Relaxed structures from a DFT study of Si(OEt)4 adsorbed on TiN(111), with a full layer of O in the places of the next N

They can include metastable forms and reference structures, such as a clean host or a free molecule. Learned potentials proposed many of the starting structures, and made any amorphous part.

A slab (C8H20N57O42SiTi76), relaxed in vdW-DF2 with the first 76 atoms held:
204
Lattice="13.3432 0 0 -6.6716 11.5556 0 0 0 33.8184" pbc="T T F"
O 1.756 0.203 5.124
O 7.023 0.811 5.124
O 12.289 1.419 5.124
O 4.214 2.027 5.124
O 9.48 2.636 5.124
O 1.405 3.243 5.124
O 6.671 3.852 5.124
O -1.405 4.46 5.124
O 3.862 5.069 5.124
O 9.13 5.676 5.124
O 1.054 6.285 5.124
O 6.321 6.893 5.124
O -1.756 7.5 5.124
O 3.511 8.109 5.124
O -4.564 8.717 5.124
O 0.702 9.326 5.124
O 5.97 9.933 5.124
O -2.107 10.542 5.124
O 3.16 11.15 5.124
Ti 3.511 0.406 6.098
Ti 8.778 1.014 6.098
Ti 0.702 1.622 6.098
Ti 5.97 2.23 6.098
Ti 11.236 2.838 6.098
Ti 3.16 3.446 6.098
Ti 8.427 4.055 6.098
Ti 0.351 4.663 6.098
Ti 5.618 5.271 6.098
Ti -2.457 5.879 6.098
Ti 2.809 6.487 6.098
Ti 8.076 7.096 6.098
Ti 0 7.703 6.098
Ti 5.267 8.312 6.098
Ti -2.809 8.92 6.098
Ti 2.458 9.529 6.098
Ti -5.618 10.136 6.098
Ti -0.352 10.745 6.098
Ti 4.916 11.353 6.098
N 0 0 7.348
N 5.268 0.609 7.348
N 10.534 1.216 7.348
N 2.458 1.824 7.348
N 7.725 2.433 7.348
N -0.352 3.041 7.348
N 4.916 3.649 7.348
N 10.183 4.257 7.348
N 2.107 4.866 7.348
N 7.373 5.473 7.348
N -0.702 6.082 7.348
N 4.564 6.69 7.348
N -3.511 7.299 7.348
N 1.756 7.906 7.348
N 7.023 8.515 7.348
N -1.054 9.123 7.348
N 4.214 9.73 7.348
N -3.862 10.339 7.348
N 1.405 10.947 7.348
Ti 1.756 0.203 8.597
Ti 7.023 0.811 8.597
Ti 12.289 1.419 8.597
Ti 4.214 2.027 8.597
Ti 9.48 2.636 8.597
Ti 1.405 3.243 8.597
Ti 6.671 3.852 8.597
Ti -1.405 4.46 8.597
Ti 3.862 5.069 8.597
Ti 9.13 5.676 8.597
Ti 1.054 6.285 8.597
Ti 6.321 6.893 8.597
Ti -1.756 7.5 8.597
Ti 3.511 8.109 8.597
Ti -4.564 8.717 8.597
Ti 0.702 9.326 8.597
Ti 5.97 9.933 8.597
Ti -2.107 10.542 8.597
Ti 3.16 11.15 8.597
N 8.785 1.021 9.846
N 0.693 1.625 9.847
N 5.947 2.226 9.836
N 11.236 2.837 9.841
N 3.157 3.448 9.845
N 8.434 4.056 9.846
N 0.349 4.657 9.849
N -2.455 5.87 9.846
N 8.076 7.092 9.846
N 0.008 7.725 9.837
N 2.459 9.53 9.846
N -5.606 10.119 9.836
N 4.911 11.358 9.848
N 3.505 0.412 9.852
N 5.623 5.268 9.852
N 2.803 6.483 9.852
N 5.267 8.319 9.851
N -2.811 8.912 9.852
N -0.342 10.748 9.851
Ti 7.672 2.432 11.044
Ti -0.678 6.131 11.047
Ti -6.645 11.512 11.041
Ti 5.26 0.595 11.09
Ti 2.418 1.842 11.09
Ti -0.41 3.035 11.146
Ti 4.895 3.646 11.094
Ti 10.22 4.214 11.144
Ti 2.091 4.849 11.107
Ti 7.389 5.468 11.102
Ti 4.564 6.693 11.051
Ti -3.505 7.259 11.086
Ti 1.763 7.924 11.092
Ti 7.035 8.5 11.094
Ti -1.06 9.137 11.092
Ti 4.205 9.749 11.102
Ti -3.852 10.34 11.086
Ti 1.437 10.975 11.088
Ti 10.554 1.27 11.154
N 1.745 0.19 12.346
N 12.327 1.364 12.29
N 9.411 2.625 12.287
N 6.669 3.835 12.349
N -1.372 4.525 12.287
N 9.13 5.679 12.348
N 5.981 9.938 12.347
N 7.016 0.822 12.351
N 4.195 2.029 12.354
N 1.408 3.244 12.354
N 3.859 5.071 12.354
N 1.041 6.294 12.354
N 6.32 6.887 12.354
N -1.739 7.497 12.351
N 3.515 8.109 12.355
N -4.558 8.704 12.352
N 0.71 9.338 12.353
N -2.107 10.541 12.359
N 3.158 11.147 12.352
Ti 8.804 1.047 13.533
Ti 0.645 1.632 13.517
Ti 8.482 4.018 13.516
Ti 0.3 4.631 13.538
Ti -2.44 5.823 13.534
Ti 4.922 11.394 13.529
Ti 3.525 0.403 13.613
Ti 5.633 5.28 13.611
Ti 2.818 6.47 13.619
Ti 5.25 8.306 13.62
Ti -2.816 8.918 13.61
Ti -0.347 10.732 13.628
Ti 6.03 2.239 13.689
Ti 3.129 3.423 13.729
Ti 8.107 7.068 13.705
Ti -0.018 7.643 13.706
Ti 2.465 9.56 13.698
Ti -5.649 10.175 13.693
O 13.338 -0.001 14.58
O 5.271 0.621 14.566
O 2.449 1.826 14.574
O 7.732 2.438 14.594
O 4.905 3.638 14.569
O 2.11 4.857 14.566
O 7.383 5.473 14.565
O -0.705 6.074 14.595
O 4.566 6.688 14.569
O -3.512 7.285 14.57
O 1.751 7.917 14.569
O 7.037 8.513 14.566
O -1.042 9.112 14.569
O 4.211 9.731 14.565
O -3.882 10.336 14.569
O 1.409 10.947 14.574
O 10.541 1.249 14.72
O -0.396 3.041 14.707
O 10.228 4.207 14.661
Ti 11.232 2.811 15.39
H 0.762 1.566 16.588
H 8.266 3.717 16.622
H 9.58 5.893 16.803
H 3.831 10.881 17.041
H 6.342 10.886 17.033
O 12.174 1.927 17.242
O 10.194 3.265 17.259
H 2.319 10.058 17.399
C 0.204 1.374 17.498
C 8.874 3.96 17.489
H 0.08 4.355 17.523
H 8.704 0.98 17.597
C 9.074 5.457 17.664
H 8.091 5.928 17.744
H -1.275 5.47 17.802
C 3.113 10.671 17.834
C -6.525 11.447 17.836
H -5.5 11.08 17.942
C -0.37 5.045 18.239
H 0.633 1.963 18.311
C 9.171 0.393 18.392
Si 11.069 2.404 18.415
H 8.437 3.496 18.375
H 0.339 5.864 18.385
H 9.639 5.681 18.572
H 3.605 10.099 18.623
H 6.286 11.267 18.773
O 10.18 1.233 19.094
H 8.42 0.179 19.153
O -1.624 3.291 19.599
C -0.639 4.391 19.597
H 0.279 3.974 20.016
H -1.036 5.122 20.303
